Relaxed structures from a DFT study of a Si vacancy near the interface of pseudomorphic Si0.5Ge0.5 on Si(001)

They can include metastable forms and reference structures, such as a clean host or a free molecule. Learned potentials proposed many of the starting structures, and made any amorphous part.

A periodic cell (Ge60Si179, charge -2), relaxed in r2SCAN:
239
Lattice="12.174 0 0 0 12.174 0 0 0 33.1968" pbc="T T T"
Ge 7.908 0.595 0.7
Si 11.588 1.818 0.685
Si 3.042 3.022 0.739
Si 6.671 4.266 0.68
Ge 10.343 5.471 0.676
Ge 1.832 6.67 0.725
Si 5.464 7.964 0.698
Ge 9.116 9.161 0.712
Ge 0.628 10.31 0.709
Si 4.267 11.572 0.735
Ge 0.024 0.018 2.124
Si 3.652 1.205 2.124
Ge 7.251 2.451 2.12
Ge 10.996 3.626 2.112
Si 2.415 4.814 2.124
Ge 6.076 6.107 2.067
Ge 9.788 7.313 2.143
Si 1.229 8.494 2.138
Si 4.894 9.759 2.109
Si 8.482 10.958 2.139
Si 1.865 0.602 3.53
Si 5.449 1.781 3.531
Ge 9.13 3.03 3.537
Si 0.63 4.248 3.536
Ge 4.234 5.465 3.515
Ge 7.906 6.716 3.544
Si 11.64 7.868 3.536
Ge 3.061 9.137 3.526
Si 6.687 10.35 3.526
Ge 10.322 11.543 3.526
Si 0.032 6.051 4.91
Si 3.655 7.292 4.922
Si 7.294 8.547 4.916
Ge 10.997 9.685 4.929
Si 2.47 10.989 4.925
Si 6.085 12.159 4.916
Ge 9.729 1.198 5.009
Ge 1.228 2.414 4.96
Ge 4.869 3.606 4.96
Ge 8.507 4.858 4.986
Si 7.857 0.593 6.348
Ge 1.856 6.64 6.337
Ge 5.486 7.88 6.312
Si 4.274 11.576 6.297
Si 11.583 1.794 6.396
Si 3.046 3.034 6.382
Si 6.696 4.197 6.373
Ge 10.409 5.452 6.375
Ge 9.129 9.064 6.351
Ge 0.653 10.394 6.36
Si 7.276 2.391 7.739
Ge 4.867 9.755 7.72
Ge 8.559 10.964 7.748
Si 0.016 0.016 7.809
Ge 3.669 1.194 7.765
Si 11.009 3.598 7.76
Si 2.479 4.824 7.773
Ge 6.097 6.024 7.779
Si 9.731 7.248 7.79
Ge 1.212 8.496 7.77
Ge 9.142 2.983 9.108
Si 1.834 0.594 9.183
Si 5.5 1.832 9.171
Ge 0.657 4.202 9.195
Si 4.265 5.403 9.181
Si 7.935 6.653 9.161
Ge 11.539 7.86 9.22
Ge 3.055 9.124 9.201
Ge 6.712 10.338 9.179
Si 10.393 11.517 9.169
Ge 6.127 0.033 10.606
Ge 9.753 1.15 10.583
Si 1.306 2.38 10.62
Si 4.861 3.599 10.576
Ge 8.527 4.825 10.564
Si 0.045 6.026 10.608
Ge 3.676 7.229 10.599
Ge 7.33 8.463 10.593
Si 10.928 9.718 10.583
Si 2.424 10.972 10.555
Si 7.955 0.575 12.047
Ge 11.627 1.779 11.992
Si 3.108 2.987 12.027
Ge 6.691 4.151 12.016
Ge 10.383 5.423 12.004
Si 1.846 6.597 11.994
Si 5.504 7.843 11.992
Si 9.138 9.146 11.994
Ge 0.61 10.333 11.95
Ge 4.231 11.573 11.98
Si 2.464 4.808 13.394
Ge 6.076 6.032 13.433
Ge 9.702 7.291 13.395
Ge 1.229 8.449 13.357
Ge 4.901 9.692 13.354
Si 8.582 10.942 13.401
Si 0.008 12.124 13.391
Si 3.74 1.199 13.453
Si 7.371 2.353 13.462
Ge 10.949 3.573 13.488
Ge 1.846 0.597 14.753
Si 0.653 4.247 14.777
Si 4.25 5.389 14.831
Si 7.922 6.587 14.821
Ge 11.548 7.932 14.822
Ge 3.073 9.049 14.807
Ge 6.732 10.338 14.797
Si 10.387 11.576 14.775
Ge 5.61 1.675 14.949
Si 9.131 2.901 14.914
Ge 1.238 2.451 16.206
Si 4.928 3.597 16.218
Si 8.529 4.777 16.197
Ge 0.009 6.05 16.198
Si 3.674 7.214 16.206
Ge 7.346 8.444 16.185
Si 10.916 9.781 16.176
Ge 2.436 10.931 16.209
Ge 9.595 1.003 16.392
Si 6.315 12.005 16.463
Si 11.534 1.848 17.538
Si 3.1 3.031 17.579
Si 6.764 4.082 17.606
Si 10.293 5.528 17.567
Si 1.844 6.695 17.581
Si 5.482 7.846 17.568
Si 9.041 9.423 17.555
Si 0.548 10.378 17.562
Si 4.297 11.524 17.564
Si 8.165 11.751 18.335
Si 9.681 7.466 18.844
Si 12.142 0.053 18.924
Si 3.686 1.195 18.93
Si 7.399 2.13 18.932
Si 10.917 3.68 18.915
Si 2.446 4.861 18.928
Si 6.12 5.996 18.905
Si 1.187 8.544 18.903
Si 4.856 9.702 18.929
Si 6.741 10.538 20.074
Si 10.138 11.704 20.057
Si 7.906 6.766 20.237
Si 11.51 7.969 20.24
Si 1.819 0.63 20.259
Si 5.495 1.855 20.293
Si 9.087 3.076 20.278
Si 0.584 4.286 20.26
Si 4.268 5.488 20.279
Si 3.011 9.144 20.267
Si 7.297 8.667 21.498
Si 10.85 9.869 21.487
Si 6.049 0.008 21.62
Si 9.734 1.256 21.614
Si 1.203 2.459 21.622
Si 4.857 3.673 21.64
Si 8.512 4.933 21.604
Si 12.146 6.135 21.602
Si 3.639 7.328 21.618
Si 2.411 10.981 21.623
Si 5.492 7.995 22.915
Si 9.105 9.188 22.922
Si 0.527 10.398 22.91
Si 7.893 0.638 22.96
Si 11.549 1.854 22.983
Si 3.023 3.076 22.988
Si 6.692 4.308 22.974
Si 10.333 5.517 22.976
Si 1.802 6.728 22.969
Si 4.234 11.59 22.989
Si 12.155 0.026 24.335
Si 3.631 1.246 24.344
Si 7.295 2.466 24.328
Si 10.945 3.687 24.337
Si 2.41 4.906 24.34
Si 6.082 6.155 24.303
Si 9.719 7.361 24.307
Si 1.169 8.573 24.297
Si 4.851 9.766 24.334
Si 8.503 10.99 24.324
Si 1.807 0.633 25.701
Si 5.468 1.858 25.692
Si 9.119 3.069 25.698
Si 0.591 4.294 25.707
Si 4.253 5.524 25.675
Si 7.904 6.735 25.683
Si 11.541 7.95 25.686
Si 3.009 9.159 25.673
Si 6.681 10.374 25.692
Si 10.328 11.59 25.697
Si 4.861 3.689 27.046
Si 3.624 7.335 27.045
Si 6.075 0.026 27.055
Si 9.728 1.242 27.064
Si 1.202 2.462 27.063
Si 8.509 4.9 27.052
Si 12.153 6.124 27.06
Si 7.291 8.549 27.058
Si 10.941 9.767 27.064
Si 2.423 10.98 27.055
Si 7.9 0.627 28.424
Si 11.558 1.846 28.429
Si 3.039 3.07 28.416
Si 6.686 4.281 28.42
Si 10.333 5.5 28.425
Si 1.812 6.721 28.424
Si 5.458 7.929 28.409
Si 9.115 9.151 28.429
Si 0.602 10.37 28.421
Si 4.251 11.584 28.418
Si 0.005 0.02 29.791
Si 3.645 1.238 29.782
Si 7.29 2.449 29.791
Si 10.949 3.67 29.791
Si 2.429 4.891 29.786
Si 6.067 6.102 29.782
Si 9.72 7.32 29.791
Si 1.21 8.548 29.789
Si 4.861 9.752 29.776
Si 8.511 10.978 29.794
Si 11.555 7.927 31.143
Si 6.679 10.358 31.148
Si 10.351 11.582 31.146
Si 1.834 0.617 31.163
Si 5.461 1.838 31.159
Si 9.124 3.048 31.152
Si 0.613 4.264 31.151
Si 4.253 5.489 31.163
Si 7.889 6.706 31.152
Si 3.045 9.143 31.153
Si 9.763 1.229 32.519
Si 1.232 2.442 32.532
Si 4.842 3.655 32.537
Si 8.48 4.863 32.504
Si 0.003 6.097 32.488
Si 3.665 7.325 32.523
Si 7.275 8.53 32.514
Si 10.953 9.752 32.501
Si 2.471 10.966 32.529
Si 6.053 12.172 32.514

A periodic cell (Ge60Si179), relaxed in r2SCAN:
239
Lattice="12.174 0 0 0 12.174 0 0 0 33.1968" pbc="T T T"
Ge 7.906 0.596 0.701
Si 11.588 1.819 0.686
Si 3.04 3.021 0.741
Si 6.67 4.266 0.682
Ge 10.343 5.472 0.678
Ge 1.831 6.672 0.726
Si 5.462 7.965 0.698
Ge 9.115 9.163 0.711
Ge 0.626 10.313 0.711
Si 4.264 11.573 0.735
Ge 0.025 0.024 2.127
Si 3.65 1.208 2.126
Ge 7.249 2.454 2.122
Ge 10.996 3.63 2.114
Si 2.412 4.818 2.125
Ge 6.072 6.11 2.067
Ge 9.785 7.318 2.142
Si 1.226 8.499 2.137
Si 4.889 9.764 2.109
Si 8.479 10.963 2.139
Si 1.861 0.618 3.536
Si 5.442 1.796 3.533
Ge 9.126 3.045 3.536
Si 0.625 4.261 3.538
Ge 4.226 5.479 3.517
Ge 7.898 6.731 3.54
Si 11.635 7.882 3.535
Ge 3.054 9.152 3.526
Si 6.68 10.366 3.524
Ge 10.318 11.559 3.523
Si 6.079 0.002 4.917
Si 0.024 6.069 4.91
Si 3.644 7.309 4.923
Si 7.284 8.565 4.912
Ge 10.992 9.703 4.925
Si 2.463 11.004 4.928
Ge 9.726 1.215 5.007
Ge 1.227 2.436 4.967
Ge 4.862 3.625 4.962
Ge 8.498 4.877 4.981
Si 7.85 0.621 6.344
Ge 1.842 6.667 6.341
Ge 5.474 7.909 6.31
Ge 9.119 9.093 6.34
Si 4.265 11.604 6.298
Si 11.578 1.818 6.396
Si 3.04 3.069 6.394
Si 6.686 4.226 6.372
Ge 10.393 5.481 6.37
Ge 0.642 10.416 6.362
Si 7.265 2.42 7.735
Si 10.994 3.629 7.749
Ge 4.855 9.785 7.72
Ge 8.55 10.993 7.739
Si 0.01 0.041 7.81
Ge 3.66 1.223 7.769
Si 2.474 4.867 7.787
Ge 6.087 6.059 7.776
Si 9.716 7.284 7.78
Ge 1.196 8.522 7.777
Ge 9.13 3.019 9.1
Si 1.825 0.625 9.19
Si 5.489 1.872 9.168
Ge 0.633 4.242 9.185
Si 4.262 5.468 9.196
Si 7.921 6.7 9.154
Ge 11.51 7.9 9.222
Ge 3.041 9.162 9.203
Ge 6.703 10.379 9.17
Si 10.379 11.553 9.163
Ge 8.515 4.87 10.543
Ge 6.12 0.072 10.6
Ge 9.733 1.186 10.575
Si 1.269 2.42 10.604
Si 4.844 3.647 10.565
Si 0.021 6.063 10.602
Ge 3.688 7.303 10.632
Ge 7.32 8.512 10.591
Si 10.907 9.763 10.587
Si 2.418 11.005 10.567
Si 7.939 0.625 12.045
Ge 11.599 1.804 11.996
Si 3.064 3.052 11.988
Ge 6.674 4.227 11.991
Ge 10.356 5.451 12.002
Si 1.826 6.647 11.971
Si 5.521 7.955 12.042
Si 9.116 9.196 12.001
Ge 0.592 10.369 11.953
Ge 4.236 11.615 11.987
Ge 1.247 8.494 13.343
Si 3.669 1.262 13.387
Si 7.329 2.421 13.426
Si 2.413 4.856 13.363
Ge 6.058 6.098 13.425
Ge 9.7 7.337 13.379
Si 8.564 10.999 13.417
Si 0 12.157 13.403
Ge 10.913 3.587 13.495
Ge 4.966 9.828 13.463
Ge 1.841 0.62 14.746
Ge 5.487 1.851 14.843
Si 0.622 4.257 14.77
Si 4.183 5.495 14.777
Si 7.908 6.678 14.8
Ge 11.576 7.924 14.793
Ge 3.089 9.111 14.803
Si 10.384 11.55 14.789
Si 9.054 2.936 14.922
Ge 6.799 10.594 14.99
Ge 1.197 2.448 16.185
Si 4.809 3.723 16.151
Si 8.486 4.846 16.175
Ge 0.009 6.053 16.194
Si 3.655 7.276 16.197
Ge 7.342 8.536 16.2
Si 11.003 9.757 16.169
Ge 2.499 10.984 16.204
Ge 9.608 0.995 16.379
Si 6.276 0.343 16.562
Si 6.636 4.263 17.517
Si 10.31 5.436 17.546
Si 11.533 1.785 17.574
Si 3.049 3.056 17.569
Si 1.845 6.697 17.574
Si 5.47 7.909 17.553
Si 9.211 9.137 17.558
Si 0.627 10.362 17.566
Si 4.339 11.635 17.6
Si 7.119 2.211 18.591
Si 8.624 11.086 18.707
Si 3.609 1.23 18.949
Si 10.902 3.607 18.903
Si 2.415 4.864 18.927
Si 6.068 6.082 18.91
Si 9.762 7.281 18.905
Si 1.232 8.528 18.913
Si 4.894 9.758 18.903
Si 0.02 12.171 18.936
Si 8.988 2.898 20.08
Si 6.779 10.427 20.14
Si 5.463 1.833 20.233
Si 7.912 6.688 20.242
Si 10.343 11.556 20.235
Si 1.81 0.61 20.304
Si 0.567 4.241 20.26
Si 4.247 5.478 20.276
Si 11.58 7.895 20.265
Si 3.061 9.146 20.266
Si 8.478 4.78 21.518
Si 6.096 0.001 21.578
Si 9.703 1.206 21.575
Si 1.193 2.437 21.638
Si 4.867 3.651 21.617
Si 12.168 6.068 21.626
Si 3.65 7.313 21.624
Si 7.332 8.564 21.555
Si 10.951 9.726 21.605
Si 2.439 10.954 21.637
Si 10.307 5.426 22.921
Si 5.499 7.94 22.942
Si 7.903 0.599 22.965
Si 11.524 1.825 22.962
Si 3.037 3.038 22.976
Si 6.694 4.252 22.964
Si 1.822 6.69 22.983
Si 9.128 9.126 22.966
Si 0.599 10.344 22.976
Si 4.279 11.563 22.967
Si 12.152 0 24.327
Si 3.654 1.212 24.331
Si 7.301 2.426 24.332
Si 10.938 3.645 24.333
Si 2.436 4.865 24.34
Si 6.098 6.099 24.311
Si 9.719 7.269 24.301
Si 1.205 8.516 24.338
Si 4.875 9.738 24.331
Si 8.516 10.95 24.333
Si 1.817 0.608 25.684
Si 5.476 1.824 25.697
Si 9.121 3.035 25.703
Si 0.599 4.258 25.691
Si 4.27 5.482 25.685
Si 7.91 6.688 25.695
Si 11.545 7.892 25.681
Si 3.041 9.128 25.689
Si 6.694 10.342 25.701
Si 10.337 11.559 25.701
Si 2.428 10.956 27.049
Si 9.734 1.211 27.068
Si 1.214 2.434 27.054
Si 4.873 3.654 27.056
Si 8.516 4.862 27.065
Si 12.166 6.082 27.061
Si 3.649 7.302 27.053
Si 7.302 8.514 27.061
Si 10.944 9.724 27.054
Si 6.083 12.17 27.061
Si 7.904 0.604 28.429
Si 11.567 1.823 28.425
Si 3.043 3.047 28.417
Si 6.693 4.254 28.432
Si 10.343 5.472 28.429
Si 1.823 6.696 28.421
Si 5.472 7.904 28.42
Si 9.122 9.126 28.43
Si 0.604 10.342 28.411
Si 4.253 11.564 28.418
Si 3.648 1.218 29.784
Si 7.296 2.426 29.8
Si 10.958 3.646 29.793
Si 2.436 4.872 29.787
Si 6.077 6.08 29.791
Si 9.729 7.298 29.793
Si 1.216 8.527 29.785
Si 4.864 9.733 29.776
Si 8.516 10.957 29.795
Si 0.008 12.17 29.785
Si 11.56 7.916 31.143
Si 6.68 10.347 31.149
Si 10.354 11.57 31.146
Si 1.834 0.603 31.161
Si 5.462 1.826 31.163
Si 9.129 3.034 31.155
Si 0.618 4.253 31.152
Si 4.256 5.477 31.167
Si 7.897 6.694 31.157
Si 3.046 9.131 31.152
Si 9.765 1.219 32.522
Si 1.234 2.432 32.532
Si 4.843 3.646 32.54
Si 8.485 4.853 32.508
Si 0.006 6.089 32.489
Si 3.666 7.317 32.523
Si 7.276 8.522 32.515
Si 10.956 9.745 32.5
Si 2.471 10.957 32.528
Si 6.054 12.163 32.517

A periodic cell (Ge60Si179, charge +1, net moment 1 μB), relaxed in r2SCAN:
239
Lattice="12.174 0 0 0 12.174 0 0 0 33.1968" pbc="T T T"
Ge 7.899 0.595 0.695
Si 11.58 1.817 0.678
Si 3.036 3.021 0.734
Si 6.664 4.264 0.675
Ge 10.335 5.47 0.669
Ge 1.825 6.67 0.717
Si 5.456 7.964 0.691
Ge 9.107 9.162 0.704
Ge 0.619 10.311 0.702
Si 4.259 11.571 0.73
Ge 0.015 0.021 2.115
Si 3.643 1.207 2.115
Ge 7.238 2.453 2.112
Ge 10.986 3.629 2.101
Si 2.406 4.817 2.112
Ge 6.064 6.109 2.056
Ge 9.774 7.317 2.13
Si 1.219 8.498 2.124
Si 4.885 9.761 2.1
Si 8.47 10.962 2.13
Si 1.854 0.612 3.516
Si 5.435 1.79 3.521
Ge 9.117 3.043 3.518
Si 0.618 4.256 3.517
Ge 4.221 5.475 3.501
Ge 7.891 6.728 3.526
Si 11.626 7.88 3.513
Ge 3.049 9.146 3.507
Si 6.673 10.362 3.514
Ge 10.309 11.557 3.507
Ge 1.215 2.429 4.941
Ge 4.851 3.62 4.945
Si 0.014 6.065 4.882
Si 3.635 7.304 4.903
Si 7.276 8.561 4.9
Ge 10.981 9.7 4.904
Si 2.457 10.999 4.903
Si 6.071 12.172 4.905
Ge 9.714 1.216 4.989
Ge 8.488 4.874 4.966
Si 7.844 0.617 6.327
Ge 10.39 5.479 6.342
Ge 1.83 6.656 6.309
Ge 5.463 7.903 6.289
Ge 9.115 9.086 6.323
Ge 0.636 10.41 6.327
Si 4.254 11.595 6.278
Si 11.566 1.819 6.368
Si 3.026 3.057 6.366
Si 6.677 4.219 6.352
Ge 3.646 1.216 7.743
Si 7.26 2.417 7.719
Si 10.993 3.635 7.724
Ge 1.181 8.513 7.735
Ge 4.835 9.775 7.702
Ge 8.54 10.986 7.722
Si 12.172 0.036 7.766
Si 2.449 4.853 7.753
Ge 6.072 6.052 7.752
Si 9.715 7.275 7.762
Si 1.8 0.623 9.147
Si 5.478 1.862 9.138
Ge 9.133 3.024 9.07
Si 4.236 5.451 9.149
Si 7.914 6.683 9.12
Ge 6.688 10.366 9.141
Si 10.383 11.541 9.127
Ge 0.622 4.245 9.173
Ge 11.515 7.895 9.199
Ge 3.012 9.142 9.17
Ge 9.764 1.189 10.522
Si 4.826 3.644 10.526
Ge 8.513 4.866 10.526
Si 2.358 10.989 10.511
Ge 6.097 0.06 10.568
Si 1.262 2.411 10.578
Si 0.027 6.076 10.594
Ge 3.647 7.269 10.589
Ge 7.304 8.491 10.552
Si 10.896 9.757 10.564
Ge 6.65 4.224 11.947
Ge 4.175 11.581 11.9
Si 7.962 0.632 11.954
Ge 11.607 1.8 11.983
Si 3.061 3.041 11.952
Ge 10.355 5.486 11.973
Si 1.825 6.637 11.994
Si 5.493 7.883 11.959
Si 9.094 9.187 11.957
Ge 0.566 10.366 11.951
Si 3.655 1.224 13.326
Si 7.321 2.401 13.345
Ge 4.897 9.751 13.317
Si 8.526 11.011 13.338
Ge 10.933 3.634 13.432
Si 2.433 4.821 13.372
Ge 6.049 6.08 13.413
Ge 9.681 7.363 13.371
Ge 1.23 8.499 13.363
Si 12.148 12.151 13.419
Ge 5.578 1.508 14.731
Ge 6.6 10.751 14.75
Ge 1.862 0.581 14.75
Si 9.037 3.074 14.785
Si 0.625 4.25 14.767
Si 4.247 5.339 14.792
Si 7.862 6.779 14.788
Ge 11.541 7.964 14.808
Ge 3.115 9.065 14.798
Si 10.306 11.583 14.765
Si 4.893 3.46 16.142
Ge 7.267 8.718 16.15
Ge 9.453 1.16 16.194
Ge 1.148 2.411 16.188
Si 8.46 4.92 16.153
Ge 0.002 6.066 16.181
Si 3.694 7.194 16.182
Si 11.002 9.834 16.184
Ge 2.712 11.008 16.235
Si 6.658 4.231 17.519
Si 10.296 5.462 17.537
Si 5.478 7.924 17.548
Si 0.71 10.398 17.541
Si 7.461 0.463 17.595
Si 11.417 1.784 17.551
Si 3.052 3 17.552
Si 1.859 6.687 17.559
Si 9.168 9.194 17.551
Si 4.713 11.702 17.607
Si 12.161 0.004 18.904
Si 3.696 1.208 18.934
Si 7.245 2.414 18.915
Si 10.909 3.639 18.903
Si 2.446 4.848 18.902
Si 6.082 6.077 18.888
Si 9.728 7.316 18.881
Si 1.233 8.534 18.892
Si 4.905 9.752 18.929
Si 8.469 10.964 18.935
Si 0.596 4.247 20.242
Si 11.564 7.915 20.242
Si 1.826 0.605 20.257
Si 5.458 1.866 20.334
Si 9.1 3.017 20.265
Si 4.26 5.485 20.268
Si 7.911 6.686 20.254
Si 3.042 9.158 20.262
Si 6.706 10.3 20.333
Si 10.33 11.573 20.264
Si 9.729 1.213 21.638
Si 1.214 2.437 21.617
Si 8.507 4.859 21.619
Si 12.168 6.083 21.605
Si 3.649 7.318 21.619
Si 10.939 9.732 21.614
Si 2.419 10.964 21.634
Si 6.08 12.17 21.641
Si 4.855 3.687 21.672
Si 7.307 8.479 21.667
Si 7.906 0.601 23.001
Si 11.564 1.826 22.986
Si 3.023 3.056 23.001
Si 6.696 4.272 23.01
Si 10.344 5.471 22.974
Si 1.817 6.7 22.974
Si 5.465 7.901 23.005
Si 9.135 9.114 23.003
Si 0.589 10.348 22.984
Si 4.249 11.569 22.996
Si 10.951 3.654 24.347
Si 1.203 8.521 24.343
Si 12.161 -0.001 24.35
Si 3.639 1.224 24.353
Si 7.3 2.434 24.357
Si 2.417 4.881 24.355
Si 6.077 6.087 24.373
Si 9.741 7.29 24.356
Si 4.858 9.739 24.352
Si 8.516 10.947 24.356
Si 1.815 0.611 25.711
Si 5.469 1.827 25.712
Si 9.128 3.042 25.714
Si 0.596 4.269 25.716
Si 4.247 5.474 25.72
Si 7.912 6.694 25.721
Si 11.561 7.908 25.717
Si 3.03 9.129 25.707
Si 6.686 10.343 25.713
Si 10.339 11.564 25.717
Si 9.732 1.217 27.078
Si 1.207 2.44 27.072
Si 4.859 3.648 27.078
Si 8.515 4.865 27.08
Si 12.164 6.089 27.085
Si 3.637 7.305 27.072
Si 7.296 8.521 27.077
Si 10.947 9.738 27.076
Si 2.424 10.958 27.067
Si 6.076 12.172 27.07
Si 7.9 0.608 28.433
Si 11.561 1.827 28.436
Si 3.034 3.043 28.436
Si 6.687 4.254 28.439
Si 10.338 5.477 28.443
Si 1.818 6.699 28.442
Si 5.466 7.906 28.429
Si 9.119 9.133 28.44
Si 0.603 10.351 28.431
Si 4.25 11.564 28.429
Si 0.003 0.004 29.797
Si 3.641 1.215 29.794
Si 7.289 2.427 29.803
Si 10.951 3.65 29.802
Si 2.431 4.872 29.798
Si 6.071 6.081 29.794
Si 9.721 7.303 29.799
Si 1.209 8.532 29.797
Si 4.859 9.734 29.784
Si 8.51 10.962 29.799
Si 11.553 7.918 31.146
Si 6.676 10.348 31.15
Si 10.347 11.573 31.147
Si 1.829 0.604 31.168
Si 5.457 1.825 31.164
Si 9.122 3.035 31.156
Si 0.612 4.253 31.157
Si 4.253 5.477 31.169
Si 7.89 6.695 31.157
Si 3.042 9.133 31.156
Si 9.757 1.22 32.519
Si 1.228 2.433 32.532
Si 4.838 3.646 32.537
Si 8.476 4.854 32.504
Si 12.172 6.091 32.487
Si 3.66 7.317 32.52
Si 7.269 8.523 32.512
Si 10.946 9.747 32.498
Si 2.464 10.957 32.529
Si 6.047 12.164 32.514
